Relaxed structures: Fm-3m Co2MnGe(111) on P-3m1 Pd3P2S8(0001)

3 cells of Co2MnGe(111) on 1 of Pd3P2S8(0001), with [11-2] along [11-20]; the film is strained by −1.1% and −1.1% in the plane and +1.3% along its normal. The learned potential PET-MAD placed the film on the substrate, for up to three pairs of terminations. DFT then relaxed up to 6 Å on each side of the interface, with the rest of the substrate held and the rest of the film rigid, and the same atoms of each slab alone.

The slab of P-3m1 Pd3P2S8(0001) alone (6 P, 9 Pd and 24 S atoms), relaxed in r2SCAN+rVV10:
39
Lattice="6.8632 0 0 -3.4316 5.9437 0 0 0 38.4" pbc="T T F"
S 3.428 1.979 7.619
P 3.432 1.985 9.517
S 1.843 1.07 10.585
S 5.018 1.069 10.587
S 3.434 3.817 10.585
Pd 3.429 0 11.94
Pd -1.714 2.975 11.943
Pd 1.711 2.977 11.938
S 0.001 2.13 13.292
S -1.588 4.881 13.296
S 1.585 4.881 13.291
P 0 3.963 14.354
S 3.432 1.981 14.878
S 0 3.963 16.26
P 3.432 1.981 16.784
S 1.845 1.066 17.838
S 5.018 1.066 17.838
S 3.432 3.813 17.838
Pd 3.432 0 19.2
Pd -1.716 2.972 19.2
Pd 1.716 2.972 19.2
S 0 2.131 20.561
S -1.586 4.878 20.561
S 1.586 4.878 20.561
P 0 3.963 21.615
S 3.432 1.981 22.139
S 0 3.963 23.521
P 3.432 1.981 24.045
S 1.843 1.063 25.101
S 5.019 1.062 25.102
S 3.431 3.815 25.102
Pd -1.712 2.972 26.459
Pd 1.711 2.973 26.459
Pd -0.001 5.937 26.46
S -0.001 2.132 27.82
S -1.584 4.874 27.822
S 1.582 4.874 27.822
P -0.001 3.959 28.902
S -0.002 3.956 30.793

The strained slab of Fm-3m Co2MnGe(111) alone (24 Co, 12 Ge and 12 Mn atoms), relaxed in r2SCAN+rVV10:
48
Lattice="6.8632 0 0 -3.4316 5.9437 0 0 0 25.6" pbc="T T F"
Co 4.511 0.262 6.679
Co 1.08 2.243 6.679
Co -2.352 4.224 6.679
Mn -0.064 0.262 7.492
Mn 3.367 2.243 7.492
Mn -0.064 4.224 7.492
Co 2.223 0.262 8.229
Co -1.208 2.243 8.229
Co 2.223 4.224 8.229
Ge 4.511 0.262 9.089
Ge 1.08 2.243 9.089
Ge -2.352 4.225 9.089
Co -0.064 0.263 9.943
Co 3.368 2.244 9.943
Co -0.064 4.225 9.943
Mn 2.224 0.263 10.725
Mn -1.208 2.244 10.725
Mn 2.224 4.225 10.725
Co 4.511 0.262 11.57
Co 1.08 2.243 11.57
Co -2.352 4.225 11.57
Ge -0.064 0.262 12.386
Ge 3.367 2.243 12.386
Ge -0.064 4.224 12.386
Co 2.223 0.262 13.214
Co -1.208 2.243 13.214
Co 2.223 4.224 13.214
Mn 4.511 0.262 14.043
Mn 1.08 2.243 14.043
Mn -2.352 4.224 14.043
Co -0.064 0.262 14.872
Co 3.367 2.243 14.872
Co -0.064 4.224 14.872
Ge 2.223 0.262 15.7
Ge -1.208 2.243 15.7
Ge 2.223 4.224 15.7
Co 4.511 0.262 16.529
Co 1.08 2.243 16.529
Co -2.352 4.224 16.529
Mn -0.064 0.262 17.358
Mn 3.367 2.243 17.358
Mn -0.064 4.224 17.358
Co 2.223 0.262 18.186
Co -1.208 2.243 18.186
Co 2.223 4.224 18.186
Ge 4.511 0.262 19.015
Ge 1.08 2.243 19.015
Ge -2.352 4.224 19.015

The interface (24 Co, 12 Ge, 12 Mn, 6 P, 9 Pd and 24 S atoms), relaxed in r2SCAN+rVV10:
87
Lattice="6.8632 0 0 -3.4316 5.9437 0 0 0 51.2" pbc="T T F"
S 3.428 1.979 6.556
P 3.432 1.985 8.453
S 1.843 1.07 9.521
S 5.018 1.069 9.523
S 3.434 3.817 9.521
Pd 3.429 0 10.876
Pd -1.714 2.975 10.879
Pd 1.711 2.977 10.874
S 0.001 2.13 12.228
S -1.588 4.881 12.232
S 1.585 4.881 12.228
P 0 3.963 13.291
S 3.432 1.981 13.814
S 0 3.963 15.197
P 3.432 1.981 15.72
S 1.845 1.066 16.774
S 5.018 1.066 16.774
S 3.432 3.813 16.774
Pd 3.432 0 18.136
Pd -1.716 2.972 18.136
Pd 1.716 2.972 18.136
S 0 2.131 19.497
S -1.586 4.878 19.497
S 1.586 4.878 19.497
P 0 3.963 20.551
S 3.432 1.981 21.075
S 0 3.963 22.457
P 3.432 1.981 22.981
S 1.841 1.066 24.039
S 5.02 1.065 24.04
S 3.429 3.818 24.038
Pd 3.429 0.001 25.396
Pd -1.716 2.976 25.396
Pd 1.712 2.976 25.398
S -0.003 2.142 26.765
S -1.593 4.883 26.752
S 1.583 4.881 26.759
P -0.008 3.975 27.829
S -0.008 3.984 29.73
Ge 1.827 0.8 32.504
Ge 5.254 2.777 32.515
Ge 1.833 4.764 32.514
Co 4.114 0.798 33.258
Co 0.683 2.78 33.268
Co -2.747 4.762 33.258
Mn -0.461 0.799 33.926
Mn 2.969 2.779 33.925
Mn -0.461 4.76 33.926
Co 1.825 0.797 34.899
Co 5.256 2.778 34.905
Co 1.825 4.759 34.905
Ge 4.111 0.795 35.685
Ge 0.68 2.776 35.688
Ge 4.112 4.758 35.685
Co 6.398 0.794 36.495
Co 2.967 2.776 36.495
Co -0.465 4.757 36.494
Mn 1.821 0.791 37.34
Mn 5.252 2.773 37.342
Mn 1.821 4.754 37.342
Co 4.106 0.789 38.152
Co 0.675 2.77 38.152
Co 4.107 4.752 38.152
Ge 6.394 0.789 38.98
Ge 2.963 2.77 38.98
Ge -0.469 4.752 38.98
Co 1.819 0.789 39.809
Co 5.25 2.77 39.809
Co 1.819 4.752 39.809
Mn 4.106 0.789 40.638
Mn 0.675 2.77 40.638
Mn 4.107 4.752 40.638
Co 6.394 0.789 41.466
Co 2.963 2.77 41.466
Co -0.469 4.752 41.466
Ge 1.819 0.789 42.295
Ge 5.25 2.77 42.295
Ge 1.819 4.752 42.295
Co 4.106 0.789 43.124
Co 0.675 2.77 43.124
Co 4.107 4.752 43.124
Mn 6.394 0.789 43.952
Mn 2.963 2.77 43.952
Mn -0.469 4.752 43.952
Co 1.819 0.789 44.781
Co 5.25 2.77 44.781
Co 1.819 4.752 44.781

The strained slab of Fm-3m Co2MnGe(111) alone (24 Co, 12 Ge and 12 Mn atoms), relaxed in r2SCAN+rVV10:
48
Lattice="6.8632 0 0 -3.4316 5.9437 0 0 0 25.6" pbc="T T F"
Ge 1.806 0.857 6.748
Ge -1.625 2.838 6.748
Ge 1.806 4.82 6.748
Co 4.093 0.855 7.495
Co 0.662 2.837 7.495
Co -2.77 4.818 7.495
Mn -0.484 0.853 8.164
Mn 2.948 2.834 8.164
Mn -0.484 4.815 8.164
Co 1.803 0.85 9.139
Co -1.629 2.832 9.139
Co 1.802 4.813 9.139
Ge 4.089 0.849 9.92
Ge 0.657 2.83 9.92
Ge -2.774 4.811 9.92
Co -0.487 0.847 10.731
Co 2.945 2.829 10.731
Co -0.487 4.81 10.731
Mn 1.798 0.843 11.576
Mn 5.23 2.825 11.576
Mn 1.798 4.806 11.576
Co 4.084 0.84 12.386
Co 0.653 2.821 12.386
Co 4.084 4.803 12.386
Ge 6.372 0.84 13.214
Ge 2.94 2.821 13.214
Ge -0.491 4.803 13.214
Co 1.797 0.84 14.043
Co 5.228 2.821 14.043
Co 1.797 4.803 14.043
Mn 4.084 0.84 14.872
Mn 0.653 2.821 14.872
Mn 4.084 4.803 14.872
Co 6.372 0.84 15.7
Co 2.94 2.821 15.7
Co -0.491 4.803 15.7
Ge 1.797 0.84 16.529
Ge 5.228 2.821 16.529
Ge 1.797 4.803 16.529
Co 4.084 0.84 17.358
Co 0.653 2.821 17.358
Co 4.084 4.803 17.358
Mn 6.372 0.84 18.186
Mn 2.94 2.821 18.186
Mn -0.491 4.803 18.186
Co 1.797 0.84 19.015
Co 5.228 2.821 19.015
Co 1.797 4.803 19.015
